Relaxed structures: amorphous SiO2/HfO2 with an oxide layer of 75% Sn and 25% B

Each slab has the added oxide between SiO2 below and HfO2 above. Learned potentials melted, quenched and relaxed it. DFT then relaxed only its middle, for up to 12 steps.

A slab (B2Hf24O111Si24Sn6), relaxed in r2SCAN:
167
Lattice="10.5 0 0 0 10.5 0 0 0 29" pbc="T T F"
O 4.412 6.795 5.138
O 7.144 5.593 5.24
O 6.762 8.245 5.278
O 9.366 8.758 5.287
O 7.743 0.365 5.472
O 1.712 7.989 5.469
O 9.973 4.476 5.721
O 1.966 5.513 5.674
Si 6.051 6.814 5.653
Si 2.872 6.86 5.859
Si 7.913 9.271 5.867
O 7.751 3.126 6.017
Si 8.308 4.665 6.043
O 5.55 1.588 6.148
Si 0.274 8.526 6.106
Si 7.18 1.645 6.347
Si 0.908 4.649 6.58
O 0.64 10.018 6.598
O 3.124 0.401 6.699
O 1.903 3.441 7.103
Si 4.538 0.977 7.266
O 5.881 6.712 7.265
O 10.245 7.582 7.306
O 8.402 5.485 7.441
O 3.268 7.054 7.437
O 7.734 9.245 7.516
Si 1.796 0.036 7.569
O 4.245 4.676 7.641
O 7.498 1.3 7.925
O 0.429 5.288 8.013
Si 4.544 6.226 8.023
Si 3.195 3.532 8.115
Si 9.655 6.299 8.091
O 5.365 10.351 8.116
O 4.045 2.17 8.224
O 1.057 1.199 8.463
Si 6.973 10.341 8.474
O 2.264 9.379 8.614
O 2.62 4.214 9.432
O 4.48 6.365 9.629
O 9.102 6.582 9.569
O 7.257 9.924 10
Si 1.174 1.389 10.129
Si 2.82 9.502 10.125
O 6.642 5.351 10.425
O 4.386 9.49 10.544
O 2.447 0.516 10.563
Si 8.049 6.153 10.722
O 10.343 0.753 10.786
Si 5.104 5.557 10.888
O 1.494 2.757 10.984
Si 2.577 3.992 11.01
O 2.039 8.501 11.141
O 4.318 4.061 11.279
O 7.565 7.566 11.337
Si 7.436 9.171 11.442
O 8.802 5.049 11.653
O 2.128 5.229 11.914
O 4.904 1.266 12.039
Si 4.734 10.175 12.013
O 8.789 9.672 12.15
O 4.864 6.455 12.217
Si 10.013 0.194 12.281
O 6.167 9.495 12.399
Si 2.05 8.959 12.72
O 6.778 3.495 12.779
Si 8.077 4.426 12.98
O 3.498 9.688 13.001
O 0.791 9.954 12.966
O 9.49 1.448 13.159
Sn 4.953 2.854 13.221
Sn 3.21 6.092 13.353
O 2.956 2.877 13.477
O 1.952 7.606 13.622
B 9.943 2.531 13.834
O 7.677 5.786 13.772
O 9.243 3.704 13.862
O 4.613 4.754 14.243
O 1.671 4.918 14.534
O 0.591 2.467 14.561
Si 1.988 3.249 14.699
Sn 6.027 6.118 14.691
O 4.47 7.388 14.715
O 5.388 1.967 14.983
O 10.169 7.675 15.654
Sn 0.727 6.047 15.836
O 2.526 3.027 16.192
O 3.012 10.078 16.199
Sn 4.448 1.04 16.35
O 6.916 6.619 16.291
Sn 3.996 8.333 16.418
O 2.373 6.932 16.48
B 10.484 8.44 16.776
O 0.301 9.729 16.843
O 5.58 9.87 16.76
O 0.562 5.017 17.636
O 3.172 1.425 17.96
O 8.233 1.466 18.028
O 5.692 1.652 17.99
O 8.3 4.821 18.039
O 5.055 7.606 17.971
O 0.068 7.728 17.991
O 0.627 1.59 18.153
Hf 1.98 3.211 18.229
O 5.781 4.762 18.177
O 7.886 8.475 18.168
Hf 1.765 10.363 18.166
O 3.017 4.983 18.252
Hf 6.991 6.539 18.254
O 2.72 8.502 18.328
Hf 7.059 10.297 18.263
Hf 7.136 3.206 18.517
Hf 1.923 6.641 18.577
Hf 9.697 1.415 19.565
Hf 9.703 4.924 19.552
Hf 9.47 8.404 19.632
Hf 4.442 1.431 19.676
Hf 4.466 4.945 19.67
Hf 4.313 8.423 19.716
O 3.342 3.113 19.809
O 8.53 6.618 19.807
O 8.537 10.233 19.826
O 8.604 3.156 19.929
O 0.657 3.382 19.926
O 0.559 10.052 19.873
O 5.847 10.109 19.894
O 3.3 10.277 19.854
O 5.896 3.103 20.137
O 0.575 6.537 20.091
O 3.293 6.692 20.078
O 5.851 6.658 20.095
O 4.73 1.403 21.741
O 9.984 1.402 21.717
O 4.729 4.902 21.74
O 9.982 4.9 21.717
O 4.729 8.402 21.741
O 9.982 8.401 21.717
O 2.012 1.395 21.926
O 7.257 1.404 21.924
O 2.011 4.897 21.924
O 7.256 4.902 21.925
O 2.012 8.397 21.926
O 7.254 8.403 21.927
Hf 0.897 3.146 22.202
Hf 6.142 3.152 22.223
Hf 0.896 6.647 22.202
Hf 6.142 6.651 22.222
Hf 0.897 10.146 22.205
Hf 6.142 10.153 22.222
Hf 3.477 1.396 23.324
Hf 8.734 1.401 23.305
Hf 3.476 4.896 23.322
Hf 8.734 4.9 23.304
Hf 3.477 8.396 23.324
Hf 8.733 8.401 23.305
O 2.329 3.146 23.74
O 4.772 3.15 23.698
O 10.027 3.148 23.673
O 7.587 3.153 23.741
O 2.329 6.646 23.74
O 4.772 6.648 23.697
O 7.587 6.651 23.739
O 10.026 6.652 23.671
O 2.329 10.146 23.745
O 4.772 10.15 23.697
O 7.586 10.154 23.739
O 10.025 10.151 23.672

A slab (B2Hf24O111Si24Sn6), relaxed in r2SCAN:
167
Lattice="10.5 0 0 0 10.5 0 0 0 29" pbc="T T F"
O 4.008 6.889 5.321
O 1.86 5.415 5.447
O 0.987 2.714 5.459
O 1.375 8.033 5.505
O 0.278 0.039 5.651
O 5.607 4.732 5.691
O 6.736 7.254 5.705
Si 2.464 6.873 5.917
O 9.162 8.438 5.859
O 5.872 1.86 6.042
Si 5.41 6.345 6.015
Si 0.933 4.253 6.08
O 9.908 4.815 6.186
Si 0.179 8.973 6.158
Si 1.073 1.298 6.31
O 6.916 9.828 6.304
O 2.594 0.757 6.532
Si 6.163 3.413 6.508
O 7.766 3.491 6.527
Si 7.649 8.38 6.496
Si 6.219 0.589 7.039
Si 8.824 4.387 7.326
O 2.664 7.051 7.537
O 1.383 4.031 7.61
O 5.21 6.527 7.613
O 4.829 0.07 7.735
O 0.527 1.597 7.84
O 0.377 8.959 7.756
Si 3.307 0.58 7.987
O 5.564 3.476 8.009
O 8.032 5.595 8.006
O 7.77 8.082 8.107
O 7.292 1.156 8.151
Si 3.836 6.4 8.464
O 3.392 2.081 8.609
Si 0.557 3.048 8.589
O 9.531 3.603 8.567
O 3.46 4.846 8.587
Si 4.21 3.451 8.873
O 2.446 10.055 8.949
Si 7.996 6.823 9.048
Si 1.082 9.255 9.172
O 9.497 6.793 9.627
Si 7.524 0.942 9.721
O 4.207 6.943 9.94
O 1.409 7.838 9.875
O 1.021 2.915 10.138
O 6.856 6.865 10.185
O 7.965 9.918 10.183
O 0.175 10.038 10.252
O 8.908 1.574 10.363
O 6.247 1.473 10.503
O 4.551 3.434 10.473
Si 0.355 6.785 10.461
O 1.137 5.387 10.562
Si 9.314 0.054 10.903
Si 5.473 7.406 10.876
O 5.223 8.986 11.098
Si 5.175 2.272 11.401
Si 0.951 3.987 11.354
O 4.115 1.169 11.913
O 10.363 7.182 11.931
O 9.987 4.089 12.118
O 5.544 6.715 12.362
O 2.07 3.68 12.466
O 9.266 10.421 12.496
O 5.952 2.904 12.69
Sn 4.853 10.033 12.726
B 9.13 4.572 13.034
B 7.242 2.946 13.154
O 7.866 4.179 13.228
O 6.731 10.022 13.343
Si 0.131 6.923 13.465
Si 8.135 0.256 13.643
O 7.946 1.88 13.569
Si 4.913 6.904 13.838
O 4.062 8.364 13.772
O 9.533 5.641 13.93
O 1.542 6.309 13.876
Sn 2.48 4.554 14.174
O 4.139 5.564 14.211
O 10.119 8.216 14.188
O 4.241 0.276 14.577
O 8.735 10.378 15.078
O 5.801 7.363 15.176
O 3.273 3.223 15.493
O 0.908 4.044 15.478
Sn 4.805 9.047 15.725
Hf 4.819 1.779 15.89
O 6.292 3.058 15.899
Hf 10.06 9.151 15.896
Sn 9.972 5.312 15.998
O 1.082 10.32 16.024
O 6.031 0.023 16.253
O 0.209 7.076 16.423
O 8.298 5.247 17.09
Hf 2.098 3.389 17.245
O 3.456 8.927 17.236
O 3.248 1.543 17.305
O 2.963 5.312 17.542
O 8.633 9.006 17.477
O 8.251 1.689 17.693
O 5.997 8.49 17.746
Hf 1.785 0.111 17.846
O 0.717 1.925 17.817
Hf 6.911 3.372 17.793
O 0.481 4.954 17.813
O 5.806 5.216 17.814
O 5.663 1.745 17.915
Hf 1.629 6.827 18.023
Sn 6.993 6.801 18.029
Hf 7.148 10.497 18.005
O 0.826 8.758 18.054
O 3.172 3.394 19.111
Hf 9.696 1.798 19.232
Hf 4.307 5.202 19.215
O 8.545 6.945 19.236
Hf 4.447 8.722 19.205
O 8.38 3.592 19.267
O 3.221 7.084 19.326
Hf 9.696 8.825 19.28
Sn 4.292 1.716 19.363
Hf 9.66 5.086 19.363
O 3.258 10.452 19.413
O 8.524 10.462 19.567
O 0.504 0.09 19.653
O 5.659 3.487 19.709
O 0.509 6.837 19.711
O 5.723 6.927 19.741
O 5.812 10.366 19.658
O 0.347 3.463 19.861
O 4.562 1.706 21.394
O 9.812 1.709 21.382
O 4.562 5.205 21.394
O 9.816 5.211 21.379
O 4.558 8.713 21.394
O 9.812 8.72 21.38
O 1.844 1.71 21.585
O 7.09 1.707 21.588
O 1.844 5.207 21.581
O 7.09 5.21 21.58
O 1.841 8.711 21.587
O 7.088 8.71 21.581
Hf 0.729 3.458 21.865
Hf 5.976 3.458 21.874
Hf 0.731 6.959 21.863
Hf 5.975 6.959 21.875
Hf 0.727 10.462 21.867
Hf 5.973 10.459 21.877
Hf 3.313 1.706 22.98
Hf 8.567 1.708 22.97
Hf 3.312 5.205 22.978
Hf 8.566 5.21 22.964
Hf 3.312 8.708 22.98
Hf 8.565 8.71 22.966
O 9.86 3.46 23.335
O 9.863 6.962 23.332
O 9.861 10.462 23.343
O 2.165 3.459 23.401
O 4.61 3.454 23.35
O 7.421 3.462 23.395
O 2.168 6.956 23.396
O 4.611 6.957 23.35
O 7.422 6.961 23.394
O 2.166 10.46 23.401
O 4.609 10.458 23.355
O 7.42 10.457 23.399

A slab (B2Hf24O111Si24Sn6), relaxed in r2SCAN:
167
Lattice="10.5 0 0 0 10.5 0 0 0 29" pbc="T T F"
O 7.545 0.778 5.152
O 10.329 0.141 5.268
O 1.851 8.677 5.38
O 4.796 1.503 5.496
O 2.276 0.732 5.646
O 2.401 5.958 5.598
O 6.737 3.185 5.664
Si 8.825 0.057 5.881
Si 6.364 1.635 5.909
O 4.416 7.71 5.881
O 8.548 8.969 5.876
Si 2.773 7.508 6.033
Si 1.202 10.078 5.973
O 6.147 5.694 6.076
O 2.776 3.269 6.156
Si 3.366 1.736 6.263
O 0.393 4.509 6.612
Si 2.027 4.667 6.566
Si 6.69 4.343 6.777
O 9.346 6.672 6.817
Si 5.548 6.995 6.838
Si 8.456 7.984 7.141
O 8.212 4.478 7.319
O 6.854 7.806 7.35
O 8.913 0.657 7.413
Si 9.656 5.201 7.428
O 6.475 1.238 7.492
O 2.497 7.604 7.633
O 0.888 9.844 7.564
O 3.584 1.217 7.779
O 5.593 3.934 7.919
O 2.55 5.073 8.054
O 4.798 6.534 8.198
O 9.142 8.653 8.446
Si 7.773 1.135 8.475
Si 3.217 6.475 8.544
Si 0.05 9.358 8.866
O 10.115 5.268 8.975
O 8.72 2.284 9.116
Si 3.8 1.062 9.351
Si 5.483 3.683 9.572
O 4.683 10.251 9.649
O 7.248 0.296 9.735
O 10.043 0.099 9.831
O 4.594 2.372 9.817
O 0.86 8.437 9.909
O 3.076 6.748 10.145
O 2.481 0.802 10.243
O 8.147 6.276 10.225
Si 9.609 1.592 10.303
O 4.762 4.896 10.332
O 6.365 8.483 10.323
O 6.842 3.435 10.392
Si 9.562 5.5 10.435
O 0.487 2.382 10.496
Si 6.023 10.049 10.489
O 9.249 4.175 11.215
Si 3.981 5.963 11.241
Sn 7.903 7.864 11.244
Si 1.693 1.713 11.323
O 0.126 6.357 11.273
Si 0.477 7.93 11.414
O 8.616 1.785 11.611
Si 7.95 3.302 11.581
O 2.664 2.895 11.764
O 9.552 8.671 11.897
O 5.05 6.878 12.071
O 5.986 10.397 12.077
O 3.109 5.291 12.422
O 1.576 8.162 12.538
O 1.175 1.001 12.687
Si 3.317 3.756 12.928
O 7.441 3.896 12.97
O 4.842 3.374 13.131
O 7.372 7.353 13.106
Si 5.782 6.997 13.494
O 10.464 3.647 13.661
Hf 5.794 10.382 14.043
O 9.895 6.662 14.069
Sn 0.982 2.131 14.319
O 3.996 0.53 14.422
O 2.599 3.507 14.4
O 5.416 8.316 14.374
Sn 1.368 7.837 14.481
Hf 6.204 3.638 14.553
O 5.606 5.779 14.563
Sn 8.734 8.226 14.705
O 6.514 1.617 14.827
Sn 9.439 4.83 14.802
O 7.733 9.954 14.793
O 2.771 9.116 14.973
B 2.904 10.448 14.989
O 2.283 6.285 15.147
O 10.458 8.978 15.313
O 1.926 0.825 15.537
O 7.999 3.683 15.515
O 10.072 1.64 15.708
O 7.688 7.125 15.925
Hf 3.218 4.843 16.029
Hf 8.145 1.269 16.071
O 4.977 3.581 16.327
Hf 5.815 7.457 16.4
O 10.165 5.218 16.527
O 5.428 9.313 16.837
O 4.426 6.087 17.19
Hf 0.581 0.488 17.267
O 2.101 4.178 17.372
O 9.069 10.373 17.421
O 7.363 2.128 17.609
O 2.039 9.762 17.601
Hf 5.684 2.946 18.113
Hf 10.246 6.001 18.273
O 1.28 7.126 18.347
O 5.197 0.895 18.422
O 6.285 7.535 18.449
O 0.903 1.951 18.454
O 8.938 7.354 18.67
Hf 5.354 9.321 18.87
O 6.262 4.592 19.025
B 4.02 1.084 19.092
O 3.658 2.372 19.087
Sn 8.833 9.21 19.129
Hf 1.833 3.49 19.205
Hf 4.946 6.109 19.169
Hf 1.995 8.687 19.194
O 3.864 7.913 19.312
O 0.159 9.817 19.586
O 0.218 4.688 19.668
O 3.388 4.946 19.732
O 7.112 9.96 19.676
O 3.523 10.438 19.686
O 1.816 3.532 21.358
O 5.317 3.532 21.356
O 8.82 3.534 21.354
O 1.809 8.783 21.351
O 5.318 8.782 21.351
O 8.828 8.784 21.351
O 1.816 0.811 21.545
O 5.318 0.807 21.547
O 8.819 0.81 21.542
O 1.815 6.058 21.547
O 5.316 6.057 21.548
O 8.817 6.06 21.543
Hf 0.065 4.941 21.839
Hf 3.564 4.943 21.841
Hf 7.067 4.944 21.838
Hf 0.068 10.191 21.836
Hf 3.565 10.196 21.834
Hf 7.07 10.195 21.833
Hf 1.816 2.276 22.941
Hf 5.318 2.279 22.938
Hf 8.819 2.277 22.936
Hf 1.814 7.53 22.935
Hf 5.317 7.529 22.934
Hf 8.819 7.529 22.934
O 0.063 3.569 23.312
O 3.567 3.572 23.314
O 7.069 3.571 23.309
O 0.068 8.821 23.314
O 3.563 8.823 23.302
O 7.07 8.822 23.303
O 0.067 1.126 23.363
O 3.567 1.13 23.362
O 7.068 1.13 23.361
O 0.064 6.378 23.363
O 3.565 6.383 23.363
O 7.067 6.382 23.361

A slab (B2Hf24O111Si24Sn6), relaxed in r2SCAN:
167
Lattice="10.5 0 0 0 10.5 0 0 0 29" pbc="T T F"
O 3.939 5.173 5.2
O 6.318 6.711 5.177
O 1.421 1.264 5.431
O 8.316 8.392 5.355
O 9.181 1.003 5.497
O 1.202 4.577 5.495
O 3.978 0.631 5.631
O 0.269 9.429 5.631
O 8.992 4.563 5.693
O 10.44 6.802 5.703
O 5.67 9.144 5.663
O 6.534 1.057 5.856
Si 5.37 5.598 5.868
Si 6.825 8.054 5.938
Si 0.126 0.5 6.014
O 6.305 4.277 6.025
Si 2.709 4.539 6.087
Si 9.786 8.22 6.062
Si 10.389 5.257 6.176
Si 5.329 0.082 6.306
Si 2.78 1.459 6.3
O 3.137 3.019 6.385
Si 7.97 1.132 6.578
Si 7.769 4.099 6.683
O 8.038 2.604 7.213
O 4.993 6.322 7.269
O 2.613 5.385 7.472
O 0.086 0.824 7.627
O 7.034 8.044 7.567
O 9.595 8.329 7.677
O 8.042 10.459 7.69
O 2.591 0.856 7.801
O 10.423 5.112 7.81
O 5.168 0.045 7.929
O 7.86 4.992 8.033
Si 3.793 6.082 8.312
Si 8.206 8.943 8.256
Si 1.27 0.757 8.728
O 3.232 7.571 8.763
Si 9.235 4.966 8.902
O 1.419 9.711 9.28
Si 5.403 0.069 9.507
O 9.446 3.561 9.635
O 4.067 5.062 9.57
Si 2.133 8.313 9.713
O 1.084 1.919 9.824
O 8.288 9.191 9.836
O 6.75 0.869 9.883
O 9.184 6.166 10.007
O 1.035 7.175 10
O 5.445 9.039 10.17
O 4.172 0.487 10.541
O 9.297 1.104 10.524
Si 10.186 2.433 10.493
Si 8.023 0.135 10.588
Si 10.288 6.859 10.963
O 2.884 8.7 11.126
Si 4.245 4.784 11.181
Si 4.284 9.486 11.255
O 5.769 5.006 11.544
O 3.198 5.924 11.8
O 10.452 3.093 11.935
O 10.102 8.21 11.875
O 3.711 3.439 12.011
O 7.724 10.33 12.113
O 0.179 5.812 12.164
O 7.343 7.157 12.605
O 4.846 9.31 12.769
Si 0.221 4.347 12.913
B 3.341 6.452 13.006
Sn 6.607 5.386 13.346
Hf 7.403 8.888 13.361
O 2.302 1.673 13.524
Si 2.957 3.174 13.451
O 1.727 4.253 13.478
O 2.459 7.402 13.576
Hf 0.553 8.182 13.596
O 4.486 6.41 13.774
O 9.686 4.418 14.135
O 1.39 9.815 14.229
Sn 4.224 8.332 14.4
O 9.151 8.622 14.509
Si 1.471 0.891 14.692
O 6.763 0.1 14.757
O 10.446 1.432 14.79
O 3.758 3.428 14.845
O 7.301 1.436 14.887
O 6.18 8.202 14.875
O 0.045 6.936 15.226
B 9.332 7.615 15.466
O 4.119 9.52 15.915
Hf 10.139 4.931 16.034
O 2.209 1.109 16.13
Sn 8.963 1.494 16.055
O 1.311 4.131 16.339
O 8.487 7.219 16.397
Sn 6.312 9.454 16.461
O 8.732 3.471 16.643
Hf 3.15 3.5 16.765
O 8.207 10.224 16.841
Sn 3.293 0.101 17.556
O 4.019 4.998 17.623
O 6.119 7.88 17.712
O 5.463 0.024 17.916
O 9.889 1.472 17.915
O 3.87 1.999 17.949
O 9.856 5.557 17.953
O 6.18 3.422 18.235
O 10.051 8.737 18.349
Hf 8.405 7.207 18.501
Sn 8.106 3.596 18.596
O 3.204 8.877 18.566
Hf 8.643 10.391 18.821
O 7.309 5.526 18.934
O 1.776 0.368 18.968
O 1.564 3.611 19.115
O 7.51 1.562 19.237
Hf 5.234 5.137 19.175
Hf 5.448 1.8 19.412
Hf 5.274 8.744 19.419
O 7.484 8.902 19.425
Hf 0.634 1.911 19.512
O 1.681 6.959 19.506
Hf 1.148 8.861 19.55
Hf 0.586 5.381 19.591
O 9.583 3.528 19.953
O 4.689 6.939 20.014
O 4.595 0.075 20.14
O 4.534 3.51 20.11
O 9.561 6.828 20.116
O 10.062 0.09 20.168
O 0.508 1.764 21.702
O 5.759 1.765 21.704
O 0.509 5.274 21.7
O 5.759 5.27 21.704
O 0.51 8.771 21.701
O 5.76 8.771 21.704
O 3.231 1.774 21.898
O 8.481 1.775 21.897
O 3.232 5.274 21.898
O 8.48 5.274 21.896
O 3.231 8.773 21.897
O 8.483 8.772 21.897
Hf 4.347 0.023 22.187
Hf 9.597 0.024 22.185
Hf 4.346 3.524 22.19
Hf 9.595 3.525 22.187
Hf 4.347 7.025 22.187
Hf 9.597 7.024 22.185
Hf 1.761 1.771 23.286
Hf 7.011 1.771 23.288
Hf 1.76 5.273 23.286
Hf 7.012 5.273 23.288
Hf 1.761 8.772 23.286
Hf 7.013 8.772 23.287
O 0.468 0.023 23.658
O 2.908 0.023 23.71
O 5.719 0.024 23.66
O 8.16 0.022 23.71
O 0.468 3.525 23.656
O 2.909 3.523 23.714
O 5.718 3.523 23.662
O 8.159 3.525 23.714
O 0.467 7.025 23.658
O 2.909 7.023 23.712
O 5.718 7.027 23.66
O 8.16 7.021 23.712

A slab (B2Hf24O111Si24Sn6), relaxed in r2SCAN:
167
Lattice="10.5 0 0 0 10.5 0 0 0 29" pbc="T T F"
O 1.486 5.811 5.029
O 1.448 0.438 5.323
O 2.027 2.975 5.285
O 0.643 8.482 5.386
O 9.312 0.175 5.704
O 3.98 1.221 5.701
Si 1.259 4.335 5.743
O 10.128 4.132 5.782
O 6.756 0.891 5.866
Si 1.515 7.2 5.938
O 5.111 9.277 5.947
Si 0.287 9.986 5.945
Si 2.407 1.551 6.019
O 3.102 7.544 6.152
Si 5.26 0.381 6.271
Si 8.188 0.898 6.678
Si 4.492 8.036 6.83
O 8.543 2.497 7.005
Si 9.067 4.085 7.038
O 7.865 5.227 6.959
O 5.612 6.841 7.026
O 1.867 4.511 7.246
O 0.76 6.857 7.345
O 2.063 1.444 7.649
O 0.387 9.993 7.568
Si 6.961 6.324 7.824
O 5.217 0.581 7.872
O 8.077 10.421 8.023
Si 0.943 5.465 8.166
O 10.018 4.666 8.289
O 7.754 7.709 8.257
O 4.125 8.691 8.287
Si 0.948 0.635 8.57
Si 7.758 9.162 9.005
Si 4.861 9.972 8.98
O 10.408 1.765 9.214
O 6.612 5.497 9.163
O 1.611 5.661 9.592
O 6.273 9.429 9.598
O 1.464 10.225 9.786
O 8.344 3.568 9.934
O 8.821 9.102 10.232
O 3.987 10.408 10.235
Si 9.74 2.766 10.366
Si 7.095 4.532 10.372
O 0.405 3.762 10.938
O 5.766 3.772 10.854
Si 1.708 4.744 10.932
Si 2.587 9.904 10.879
O 3.082 3.898 10.951
O 2.748 8.356 11.357
O 9.185 1.887 11.59
O 7.577 5.484 11.598
O 0.293 7.996 11.605
Si 9.412 8.781 11.71
Si 4.451 3.523 11.768
O 4.489 1.917 12.008
O 7.1 0.244 12.145
O 2.301 0.367 12.144
O 1.761 5.867 12.105
Si 1.683 7.48 12.247
O 5.909 7.561 12.295
O 8.446 7.781 12.542
Si 8.53 0.873 12.641
Si 7.26 6.684 12.601
O 9.555 10.095 12.647
Si 3.565 0.983 12.949
Sn 6.067 9.365 13.044
O 4.457 4.308 13.185
O 4.397 10.191 13.492
O 1.798 7.822 13.819
O 8.295 1.624 14.049
O 3.052 1.929 14.127
O 7.263 6.202 14.161
O 7.216 8.982 14.677
O 6.126 3.006 15.013
Sn 4.183 3.354 14.956
O 4.668 7.785 15.139
O 1.462 3.785 15.203
Si 7.328 1.979 15.329
Sn 5.797 6.201 15.474
Sn 2.733 7.804 15.51
O 6.534 0.555 15.655
O 9.857 6.159 15.667
O 0.797 1.601 15.786
B 1.776 2.523 15.754
B 7.008 9.811 15.785
O 4.322 5.07 15.949
Hf 8.775 7.74 15.93
O 10.128 9.12 15.946
O 2.998 2.506 16.486
O 8.232 2.477 16.534
Sn 0.566 4.922 16.539
O 2.437 9.457 16.514
O 1.996 6.448 16.776
O 7.19 6.521 16.837
Sn 0.579 0.043 16.93
O 7.425 9.175 16.904
O 9.533 0.549 18.101
O 1.667 4.2 18.094
O 9.674 4.493 18.058
O 9.138 7.664 18.179
O 1.811 0.734 18.348
O 4.041 7.666 18.336
O 7.037 4.119 18.437
O 4.317 0.759 18.468
O 4.181 4.219 18.549
O 7.09 0.773 18.582
Hf 8.206 2.424 18.579
Hf 2.958 5.848 18.637
Hf 8.109 5.801 18.574
Hf 3.054 9.607 18.556
Hf 2.949 2.444 18.7
Hf 8.256 9.636 18.747
O 1.355 8.695 19.008
O 1.366 6.045 19.845
O 6.566 6.168 19.819
O 6.553 9.241 19.846
Hf 0.329 4.13 19.932
Hf 5.608 0.771 19.991
Hf 5.603 4.157 19.974
Hf 0.018 7.659 19.968
Hf 5.275 7.713 20.022
O 6.716 2.482 20.227
O 1.69 2.799 20.162
O 9.348 2.793 20.198
O 9.283 5.947 20.32
O 4.246 2.444 20.384
O 4.068 5.987 20.415
O 9.292 9.227 20.404
O 4.019 9.438 20.392
O 0.016 0.729 22.055
O 5.27 0.719 22.067
O 0.018 4.226 22.058
O 5.274 4.222 22.064
O 0.021 7.723 22.059
O 5.274 7.714 22.07
O 2.743 0.714 22.251
O 7.989 0.729 22.259
O 2.743 4.214 22.253
O 7.991 4.231 22.264
O 2.747 7.713 22.258
O 7.992 7.726 22.262
Hf 3.859 2.466 22.544
Hf 9.105 2.479 22.543
Hf 3.861 5.962 22.548
Hf 9.107 5.978 22.548
Hf 3.86 9.465 22.549
Hf 9.104 9.478 22.542
Hf 1.27 0.717 23.639
Hf 1.271 4.215 23.642
Hf 1.272 7.715 23.643
Hf 6.521 0.724 23.652
Hf 6.52 4.224 23.654
Hf 6.522 7.722 23.657
O 5.227 2.474 24.021
O 10.477 2.474 24.015
O 5.224 5.966 24.029
O 10.475 5.972 24.021
O 5.223 9.471 24.028
O 10.474 9.478 24.013
O 2.419 2.463 24.066
O 7.67 2.475 24.074
O 2.416 5.962 24.067
O 7.669 5.978 24.08
O 2.414 9.464 24.066
O 7.666 9.476 24.071
